Relaxed structures: amorphous W67B33

A learned potential made each cell by melting and quenching, and DFT then relaxed it at 0 K.

A cell of the glass, with its volume free (B32W65), relaxed in r2SCAN:
97
Lattice="10.766 0 0 0 10.766 0 0 0 10.766" pbc="T T T"
W 7.765 4.245 0.213
W 7.002 6.937 0.435
B 9.73 0.254 0.493
W 1.022 3.996 0.517
W 1.22 1.079 0.716
B 6.177 0.871 1.028
W 5.245 5.092 1.045
W 2.845 9.07 1.106
B 9.726 4.614 1.156
W 2.796 6.302 1.282
W 5.964 9.375 1.333
W 3.893 0.785 1.384
B 8.676 5.984 1.495
W 0.152 7.214 1.543
W 9.614 2.254 1.671
W 3.355 3.347 1.692
W 8.066 0.043 2.11
W 6.755 2.639 2.132
B 1.115 2.8 2.436
W 10.611 9.714 2.422
B 10.656 3.973 2.452
W 4.984 7.463 2.558
W 8.255 7.995 2.696
B 5.886 0.448 2.788
B 5.188 3.843 2.995
W 7.026 5.342 3.18
W 1.546 0.801 3.294
W 1.645 4.851 3.37
W 9.742 5.657 3.419
B 9.778 0.778 3.5
B 8.342 3.401 3.485
W 2.103 7.671 3.474
W 4.019 10.003 3.526
W 4.228 5.472 4.044
B 10.251 7.896 3.997
B 8.862 10.002 4.14
W 3.64 2.473 4.217
W 6.592 9.429 4.297
B 5.436 0.854 4.466
W 10.568 2.834 4.456
B 6.244 7.136 4.452
W 7.838 1.306 4.635
W 6.092 3.167 4.973
W 1.737 9.632 5.056
B 2.381 6.144 5.205
B 1.725 1.653 5.435
W 8.48 4.321 5.482
W 8.422 7.229 5.48
W 4.185 7.919 5.487
W 10.368 0.331 5.61
W 0.045 5.932 5.703
B 4.327 4.211 5.784
B 10.36 8.575 5.794
B 6.2 0.171 5.896
W 2.091 3.935 5.882
W 3.835 0.461 6.045
W 6.12 5.65 6.197
B 6.401 7.938 6.184
W 8.198 9.776 6.583
B 10.463 3.947 6.676
W 1.681 7.566 6.743
B 3.075 9.323 6.969
W 8.89 2.286 7.08
B 6.945 3.704 7.232
W 3.553 5.781 7.342
W 0.785 2.077 7.479
W 4.65 3.213 7.635
B 5.254 7.202 7.607
W 5.331 9.483 7.579
W 0.895 9.91 7.625
W 6.558 1.318 7.717
W 8.68 5.148 7.954
W 10.041 7.763 7.955
B 2.483 3.626 8.057
B 4.414 1.017 8.2
W 0.796 5.192 8.33
W 7.365 7.602 8.291
W 9.568 0.191 8.717
B 7.515 3.271 8.898
W 6.029 5.245 8.948
B 7.391 10.046 8.89
W 3.003 10.151 9.114
B 1.101 0.629 9.284
B 1.327 3.293 9.289
W 2.03 7.557 9.429
W 9.842 3.16 9.585
W 3.033 2.019 9.689
W 3.281 4.789 9.854
W 4.661 7.545 9.93
B 6.534 8.85 9.921
W 5.352 10.737 9.954
W 9.771 6.279 10.179
W 7.869 1.341 10.289
W 5.476 2.749 10.3
W 0.457 9.471 10.379
B 1.229 5.967 10.508
W 8.641 9.049 10.754

A cell of the glass, with its volume free (B34W69), relaxed in r2SCAN:
103
Lattice="10.9944 0 0 0 10.9944 0 0 0 10.9944" pbc="T T T"
W 5.365 7.416 0.036
W 0.618 3.592 0.177
W 7.958 6.04 0.187
B 0.919 8.468 0.191
B 1.841 10.252 0.219
W 7 1.713 0.486
B 6.502 9.646 0.556
W 0.286 0.995 1.134
B 9.445 4.573 1.135
B 4.963 1.269 1.216
W 3.961 3.196 1.233
B 7.523 3.929 1.2
W 9.929 7.596 1.297
W 3.006 8.416 1.282
W 8.687 10.452 1.304
B 5.198 8.99 1.51
W 3.063 5.719 1.602
B 1.142 7.259 1.551
B 1.985 2.359 1.76
W 5.867 5.371 1.812
W 9.173 2.48 1.938
W 7.327 8.043 1.927
W 3.04 0.365 1.956
W 0.566 9.595 2.185
W 0.259 5.195 2.301
B 0.443 2.876 2.417
W 5.864 10.732 2.603
B 7.723 0.926 2.796
B 4.563 1.694 2.96
W 6.415 2.854 2.97
W 8.491 5.207 2.997
B 4.348 4.414 3.211
W 5.039 7.786 3.308
W 9.853 0.321 3.655
W 2.202 3.771 3.726
W 1.027 7.394 3.724
W 1.435 1.211 3.844
B 10.058 6.448 3.845
W 9.211 8.601 3.844
W 3.107 9.594 3.805
B 6.948 8.983 3.867
B 8.314 1.952 4.073
W 10.24 3.131 4.295
W 6.254 5.603 4.406
W 3.271 6.165 4.409
B 5.466 9.59 4.672
W 7.421 10.894 4.95
W 4.54 0.705 4.977
W 0.657 9.566 4.989
W 4.666 3.493 5.272
W 0.448 5.233 5.316
B 2.767 2.318 5.391
W 7.485 3.527 5.408
B 10.988 0.646 5.54
B 9.539 10.255 5.703
W 8.899 5.896 5.819
W 6.914 7.973 5.865
W 2.234 0.191 6.247
W 3.88 8.924 6.213
W 9.09 1.538 6.403
B 9.863 3.827 6.41
B 5.85 10.176 6.426
W 0.774 2.53 6.545
W 4.781 6.417 6.54
B 6.859 5.499 6.602
W 1.883 6.989 6.588
W 10.241 8.04 6.594
W 2.696 4.464 6.935
W 6.356 1.395 7.118
B 1.612 9.144 7.052
B 4.473 10.941 7.306
W 8.055 9.749 7.467
W 3.536 2.031 7.578
W 10.833 10.641 7.638
W 5.444 4.035 7.802
W 8.177 3.967 7.906
W 0.058 4.756 8.165
B 1.528 1.147 8.273
W 5.422 9.022 8.457
B 1.898 5.922 8.554
W 6.847 6.595 8.553
B 1.581 2.932 8.661
B 9.789 8.869 8.668
W 2.744 10.253 8.74
W 0.931 8.09 8.875
W 3.961 6.479 8.956
W 8.129 0.833 9.108
W 9.467 6.686 9.066
W 10.604 1.885 9.173
B 6.893 2.724 9.245
W 5.072 1.566 9.65
W 3.152 4.099 9.752
B 3.683 8.493 9.897
B 6.479 10.543 10.046
W 7.966 8.76 10.082
W 8.864 3.514 10.306
W 5.865 4.515 10.307
W 10.567 10.148 10.348
W 2.326 1.439 10.37
W 1.257 6.2 10.645
B 10.206 5.449 10.853
W 4.448 10.295 10.93
B 9.318 1.235 10.989

A cell of the glass, with its volume free (B32W65), relaxed in r2SCAN:
97
Lattice="10.761 0 0 0 10.761 0 0 0 10.761" pbc="T T T"
W 1.194 5.838 0.043
W 3.821 6.182 0.021
W 4.77 1.628 0.125
W 1.905 3.018 0.347
W 6.644 10.239 0.346
W 7.607 2.307 0.36
B 3.947 3.837 0.54
B 9.789 5.973 0.721
W 10.239 1.855 0.793
W 6.072 7.477 0.83
W 8.637 8.138 0.887
B 9.027 4.109 1.084
W 2.326 0.55 1.444
B 7.4 4.164 1.416
B 2.276 7.166 1.532
W 10.674 10.05 1.705
W 5.474 4.904 1.769
B 6.134 1.181 1.913
W 4.77 10.104 2.235
W 8.257 0.347 2.271
W 0.085 4.077 2.343
W 2.698 4.97 2.322
W 0.161 7.103 2.314
W 4.25 2.501 2.545
W 8.318 5.8 2.549
B 1.936 2.549 2.611
B 9.155 2.49 2.659
W 4.175 7.414 2.688
B 9.156 8.856 2.88
W 2.119 9.001 2.945
W 6.864 2.937 3.179
B 6.161 6.446 3.173
W 6.926 8.532 3.296
W 0.234 1.481 3.723
B 10.69 8.996 3.69
W 2.924 0.712 4.143
B 8.644 1.615 4.146
W 6.103 0.288 4.293
W 4.782 5.012 4.393
W 9.107 3.759 4.54
B 0.806 7.738 4.469
W 2.383 3.587 4.623
W 0.434 5.473 4.593
B 5.364 7.285 4.619
W 8.99 10.26 4.686
W 9.317 7.601 4.809
W 2.781 6.927 4.96
W 4.21 9.184 5.047
W 7.208 6.069 5.139
W 4.891 2.391 5.219
B 6.669 3.926 5.152
B 0.391 3.033 5.318
W 1.042 9.824 5.458
B 9.338 5.622 5.936
W 7.417 2.049 6.04
B 4.187 0.403 6.069
W 6.87 8.638 6.077
W 10.007 1.395 6.349
B 7.476 10.678 6.333
B 8.002 4.322 6.429
W 2.018 1.717 6.524
B 3.65 3.304 6.694
W 0.325 7.138 6.79
W 4.931 6.87 6.85
B 2.368 8.747 6.919
W 2.52 5.12 6.962
W 10.514 4.163 7.11
W 5.692 4.369 7.173
W 9.155 9.249 7.271
W 4.623 9.519 7.717
W 4.919 1.592 7.78
W 8.162 6.188 7.78
W 0.705 10.025 8.147
B 9.566 0.528 8.298
W 7.958 3.172 8.374
W 7.259 0.374 8.542
B 0.731 5.739 8.542
B 4.262 5.573 8.63
W 2.508 7.211 8.636
B 2.664 9.33 8.686
W 0.422 1.962 8.898
W 3.343 3.382 8.905
B 1.273 4.133 8.902
B 6.005 6.143 8.911
W 6.989 8.257 9.041
B 4.834 7.507 9.096
B 5.205 0.016 9.416
W 2.82 0.61 9.368
W 10.045 7.411 9.353
B 9.075 1.646 9.6
W 5.709 4.054 9.784
W 9.991 4.279 9.849
W 9.377 10.119 10.137
W 7.755 5.601 10.448
B 0.807 0.272 10.479
W 4.095 9.169 10.541
W 1.421 8.779 10.694

A cell of the glass, with its volume free (B34W69), relaxed in r2SCAN:
103
Lattice="10.992 0 0 0 10.992 0 0 0 10.992" pbc="T T T"
W 2.882 6.568 0.051
W 4.763 10.638 0.067
W 7.758 3.228 0.354
B 5.489 3.647 0.434
W 5.615 5.947 0.52
W 10.154 4.269 0.598
W 10.919 8.062 0.759
B 4.509 8.313 0.949
W 6.71 8.398 0.914
W 4.122 1.99 1.073
W 2.415 8.945 1.174
W 1.418 2.89 1.313
B 0.606 0.839 1.428
B 8.803 7.604 1.378
B 9.878 6.203 1.533
W 9.634 1.707 1.704
W 3.675 4.552 1.846
W 8.823 9.82 1.887
W 1.083 5.831 1.971
W 6.982 0.878 2.102
W 7.828 5.698 2.308
W 2.551 0.321 2.368
B 8.354 3.416 2.6
W 6.072 3.287 2.68
W 4.901 10.124 2.686
W 4.104 7.179 2.789
B 7.831 8.023 2.77
W 0.178 10.14 2.826
B 5.651 5.516 2.863
B 1.042 7.96 2.941
B 9.179 0.328 3.414
B 1.804 4.077 3.437
W 10.139 4.538 3.45
W 9.862 7.476 3.458
W 0.497 1.961 3.735
W 3.542 2.354 3.687
W 2.689 9.062 4.015
W 7.283 9.811 4.031
W 6.51 7.15 4.25
B 3.756 0.243 4.289
W 8.511 2.069 4.482
W 4.117 4.894 4.499
B 4.98 8.71 4.482
B 0.493 8.629 4.588
B 8.665 5.905 4.696
W 1.432 6.266 4.75
W 5.792 1.162 4.934
W 6.869 4.458 5.028
W 1.675 0.225 5.212
B 0.206 3.714 5.226
W 10.062 10.616 5.329
B 5.001 3.075 5.681
W 3.725 7.239 5.743
W 2.312 3.193 5.855
B 5.809 6.183 6.007
B 6.275 10.14 5.97
B 7.619 0.392 6.1
W 10.177 7.192 6.094
W 9.238 4.295 6.202
W 4.097 10.12 6.179
B 2.728 5.304 6.407
W 10.919 2 6.647
W 8.074 9.018 6.567
W 1.426 8.763 6.68
B 2.251 1.205 7.024
B 10.208 9.34 7.059
W 6.977 2.594 7.159
W 4.859 4.765 7.21
W 5.666 8.161 7.151
W 0.653 4.842 7.369
W 7.622 6.294 7.39
W 4.288 2.169 7.695
B 9.106 2.459 7.762
B 3.41 8.552 7.794
B 2.797 4.186 7.87
W 8.963 0.19 8.041
B 9.804 6.163 8.035
W 6.205 10.947 8.009
W 0.595 10.867 8.09
W 2.789 6.486 8.293
W 3.299 10.748 8.542
W 1.747 2.427 8.792
W 9.951 8.372 8.934
W 9.123 4.284 9
B 8.034 2.209 9.195
W 7.259 8.792 9.229
W 6.45 4.433 9.344
B 6.314 6.738 9.313
B 4.662 6.036 9.399
W 1.679 8.736 9.521
B 0.345 3.937 9.647
W 0.389 6.175 9.712
W 4.618 8.316 9.728
W 10.294 1.91 9.845
B 3.605 1.691 9.873
W 5.828 1.888 9.922
W 3.716 4.041 9.991
W 8.418 6.422 10.46
W 7.882 0.236 10.584
W 1.946 0.469 10.7
W 10.543 10.467 10.797
B 1.525 4.644 10.935
B 8.8 8.8 10.88

A cell of the glass, with its volume free (B32W65), relaxed in r2SCAN:
97
Lattice="10.7589 0 0 0 10.7589 0 0 0 10.7589" pbc="T T T"
W 8.327 1.121 0.021
W 0.685 3.86 0.205
W 1.336 6.525 0.189
W 0.987 9.132 0.472
B 10.094 2.143 0.733
W 3.009 2.271 0.809
B 7.178 5.405 0.779
B 10.078 7.29 0.772
B 1.758 0.442 1.147
W 5.569 3.7 1.148
W 9.092 9.315 1.103
W 6.518 10.235 1.338
W 8.368 3.605 1.416
B 6.853 1.835 1.631
B 10.551 5.606 1.612
W 3.878 5.926 1.722
W 6.051 7.586 1.651
B 2.357 7.795 1.807
W 3.47 9.837 1.899
W 8.48 6.622 2.217
W 0.65 2.265 2.45
W 8.96 1.013 2.575
B 2.537 0.976 2.657
W 4.838 1.432 2.707
B 3.972 3.869 2.791
W 0.606 10.211 2.831
W 1.676 4.982 2.922
W 0.187 7.441 2.959
W 6.434 5.186 3.281
B 6.838 0.335 3.428
W 9.654 4.485 3.433
B 4.955 6.956 3.427
W 8.175 9.164 3.548
W 5.289 9.186 3.794
W 7.169 2.686 3.881
B 4.042 5.511 3.923
B 6.757 7.439 3.907
W 2.833 7.597 3.941
W 2.628 2.601 4.29
B 0.455 3.251 4.507
W 2.997 10.677 4.616
W 4.97 3.634 4.927
W 0.114 0.934 5.005
W 8.342 6.278 4.977
W 5.534 0.45 5.288
W 8.247 0.665 5.318
B 9.579 9.601 5.265
W 0.991 9.043 5.428
W 0.27 5.412 5.513
W 5.426 6.56 5.626
W 9.146 3.18 5.719
W 2.886 5.34 5.805
B 6.908 4.566 5.868
W 7.136 8.773 6.12
B 3.638 1.57 6.325
W 3.715 8.666 6.296
B 1.676 7.127 6.447
B 3.57 3.333 6.605
W 9.942 7.584 6.598
W 1.279 3.039 6.679
W 6.102 2.339 6.975
B 10.328 1.599 7.098
B 7.068 0.169 7.171
W 1.735 0.308 7.207
B 7.704 3.846 7.384
W 9.705 10.168 7.469
W 5.154 4.709 7.671
W 7.773 6.057 7.673
W 4.888 0.014 7.817
B 2.792 4.379 7.882
W 9.882 3.914 8.136
W 3.407 6.671 8.139
B 8.203 8.225 8.06
W 8.337 1.72 8.243
W 1.576 8.551 8.23
W 0.915 5.745 8.284
W 5.789 7.893 8.254
W 3.423 2.269 8.572
B 3.752 9.017 8.556
B 1.489 3.58 8.918
W 7.342 9.933 9.249
B 0.577 10.213 9.172
W 0.288 1.638 9.303
W 10.043 8.066 9.337
W 7.267 3.819 9.589
B 5.023 3.459 9.718
B 4.958 9.79 9.851
B 9.754 10.368 9.873
W 2.805 10.681 9.895
W 3.19 4.715 10.095
W 5.527 5.935 10.082
B 9.351 3.042 10.162
W 9.437 5.442 10.323
W 7.756 7.374 10.299
W 5.435 1.285 10.416
B 5.882 8.499 10.469
W 3.669 7.955 10.57

A cell of the glass, with its volume free (B34W69), relaxed in r2SCAN:
103
Lattice="10.9878 0 0 0 10.9878 0 0 0 10.9878" pbc="T T T"
B 8.943 5.141 0.037
B 6.313 3.054 0.12
W 3.06 7.789 0.442
B 0.762 7.724 0.549
W 4.821 4.996 0.61
W 6.952 0.867 0.748
W 4.159 2.152 0.894
B 8.845 10.51 0.893
B 0.593 0.642 1.033
W 8.33 3.398 1.095
W 7.794 6.44 1.305
W 10.571 5.116 1.445
W 4.478 9.866 1.395
B 1.999 1.497 1.677
B 6.185 2.806 1.829
W 2.371 4.11 1.77
W 1.548 9.605 1.841
W 9.858 8.138 1.878
W 7.262 9.345 1.894
B 5.929 7.688 2
W 10.925 2.474 2.24
W 1.389 6.725 2.54
W 4.093 6.721 2.581
W 9.762 10.92 2.82
W 5.455 0.916 3.077
B 7.937 4.752 3.104
B 3.418 10.822 3.116
B 9.516 3.943 3.287
W 5.133 4.086 3.38
W 7.778 2.319 3.506
W 2.984 2.288 3.593
B 7.433 10.867 3.606
B 2.949 5.135 3.778
W 9.682 6.207 3.808
W 6.802 6.64 3.762
W 1.313 0.282 3.962
W 2.911 8.785 4.05
W 5.611 9.142 3.965
W 0.763 4.36 4.129
W 0.231 8.81 4.153
W 8.437 8.867 4.469
B 8.604 0.535 4.716
W 10.334 2.05 4.825
W 4.388 6.437 5.223
W 3.845 0.338 5.305
W 1.584 6.656 5.263
W 5.576 2.442 5.443
W 7.271 4.576 5.484
B 8.408 6.474 5.551
W 3.065 3.868 5.672
B 1.974 9.891 5.866
W 6.841 10.656 5.919
B 0.723 3.243 6.238
W 10.133 7.692 6.174
W 10.086 10.61 6.15
W 9.974 4.733 6.318
W 6.665 7.599 6.336
W 4.305 8.973 6.315
W 8.164 2.138 6.403
W 1.518 1.222 6.541
B 1.243 4.841 6.47
B 8.291 9.16 6.93
B 2.745 5.693 7.023
W 5.091 4.98 7.228
B 5.124 0.051 7.345
B 0.984 9.732 7.317
W 3.992 2.032 7.506
B 6.47 3.231 7.478
B 6.365 1.364 7.619
B 4.808 7.251 7.668
W 10.29 2.321 7.887
B 8.38 4.023 7.87
W 8.546 6.379 7.912
W 0.668 6.319 8.032
W 3.048 10.365 8.109
W 2.062 3.821 8.349
W 8.362 0.069 8.365
W 10.098 8.831 8.409
W 6.038 9.233 8.434
B 6.34 6.846 8.546
B 3.812 8.286 8.683
B 2.092 1.485 8.762
W 0.359 0.181 8.904
W 3.61 6.063 9.229
W 7.651 2.439 9.315
W 4.98 3.524 9.388
W 10.135 4.369 9.447
W 1.566 8.404 9.424
W 5.307 0.695 9.677
B 3.282 2.172 9.775
W 7.155 5.033 9.864
B 7.63 7.195 9.867
B 4.305 9.538 10.043
W 9.927 6.987 10.33
W 8.098 9.259 10.304
B 3.058 3.927 10.528
W 1.134 2.597 10.66
W 1.476 5.632 10.69
W 2.563 0.08 10.762
W 5.659 7.589 10.773
B 6.028 9.852 10.783
W 9.649 1.368 10.905
W 10.716 9.77 10.982
